Relaxed surfaces of Zr3Al (I4/mmm)

Miller indices refer to the conventional cell with roughly a = 4.3 Å, c = 9.2 Å. A slab's termination, or an adsorbate's site, needn't be the most stable one. Unless it was free, the lattice is the bulk crystal's, which may come from another functional.

A (001) slab (3 Al and 9 Zr atoms), relaxed in r2SCAN with the first 4 atoms held:
12
Lattice="4.2951 0 0 0 4.2951 0 0 0 26.4816" pbc="T T F"
Al 0 0 12.093
Zr 2.148 2.148 12.093
Zr 2.148 0 14.389
Zr 0 2.148 14.389
Zr 0 0 7.496
Al 2.148 2.148 7.684
Zr 2.148 0 9.736
Zr 0 2.148 9.736
Zr 0 0 16.701
Al 2.148 2.148 16.706
Zr 2.148 0 18.84
Zr 0 2.148 18.84

A (112) slab (6 Al and 18 Zr atoms), relaxed in r2SCAN:
24
Lattice="5.506 0 0 0 6.0742 0 0 0 27.6663" pbc="T T F"
Zr 5.487 0 7.52
Al 0.113 3.037 7.536
Zr 2.825 1.463 7.612
Zr 2.825 4.611 7.612
Al 3.864 0 10.025
Zr 1.11 1.494 10.05
Zr 3.831 3.037 9.984
Zr 1.11 4.581 10.05
Zr 2.164 0 12.588
Zr 4.93 1.522 12.575
Al 2.177 3.037 12.557
Zr 4.93 4.552 12.575
Al 0.459 0 15.109
Zr 3.212 1.515 15.092
Zr 0.472 3.037 15.078
Zr 3.212 4.559 15.092
Zr 1.526 1.544 17.617
Al 4.278 3.037 17.642
Zr 1.526 4.531 17.617
Zr 4.311 0 17.683
Al 2.523 0 20.13
Zr 5.316 1.574 20.055
Zr 2.655 3.037 20.146
Zr 5.316 4.5 20.055

A (100) slab (7 Al and 21 Zr atoms), relaxed in r2SCAN:
28
Lattice="4.2951 0 0 0 9.1853 0 0 0 27.8852" pbc="T T F"
Zr 2.148 2.39 7.531
Zr 2.148 6.795 7.531
Zr 0 0 7.564
Al 0 4.593 7.654
Al 2.148 0 9.539
Zr 0 2.213 9.642
Zr 2.148 4.593 9.642
Zr 0 6.972 9.642
Zr 0 0 11.787
Zr 2.148 2.262 11.808
Al 0 4.593 11.792
Zr 2.148 6.924 11.808
Al 2.148 0 13.943
Zr 0 2.311 13.943
Zr 2.148 4.593 13.943
Zr 0 6.874 13.943
Zr 0 0 16.098
Zr 2.148 2.262 16.077
Al 0 4.593 16.093
Zr 2.148 6.924 16.077
Zr 0 2.213 18.243
Zr 2.148 4.593 18.244
Zr 0 6.972 18.243
Al 2.148 0 18.346
Al 0 4.593 20.231
Zr 0 0 20.321
Zr 2.148 2.39 20.354
Zr 2.148 6.795 20.354

A (114) slab (7 Al and 21 Zr atoms), relaxed in r2SCAN with the first 12 atoms held:
28
Lattice="6.0742 0 0 3.0371 7.615 0 0 0 26.906" pbc="T T F"
Zr 3.037 2.77 11.163
Al 6.074 2.77 11.163
Zr 4.556 5.366 12.079
Zr 7.593 5.366 12.079
Al 3.037 0.347 12.995
Zr 6.074 0.347 12.995
Zr 1.519 2.944 13.911
Zr 4.556 2.944 13.911
Al 3.037 5.54 14.827
Zr 6.074 5.54 14.827
Zr 1.519 0.521 15.743
Zr 4.556 0.521 15.743
Zr 3.037 7.532 7.63
Al 3.037 0.241 7.762
Zr 1.444 2.629 8.504
Zr 4.63 2.629 8.504
Zr 6.074 5.204 9.303
Al 3.037 5.221 9.382
Zr 1.483 0.18 10.281
Zr 4.591 0.18 10.281
Al 6.074 3.083 16.641
Zr 3.037 3.156 16.602
Zr 4.559 5.658 17.487
Zr 7.589 5.658 17.487
Al 3.037 0.65 18.435
Zr 6.074 0.725 18.506
Zr 1.494 3.101 19.159
Zr 4.581 3.101 19.159
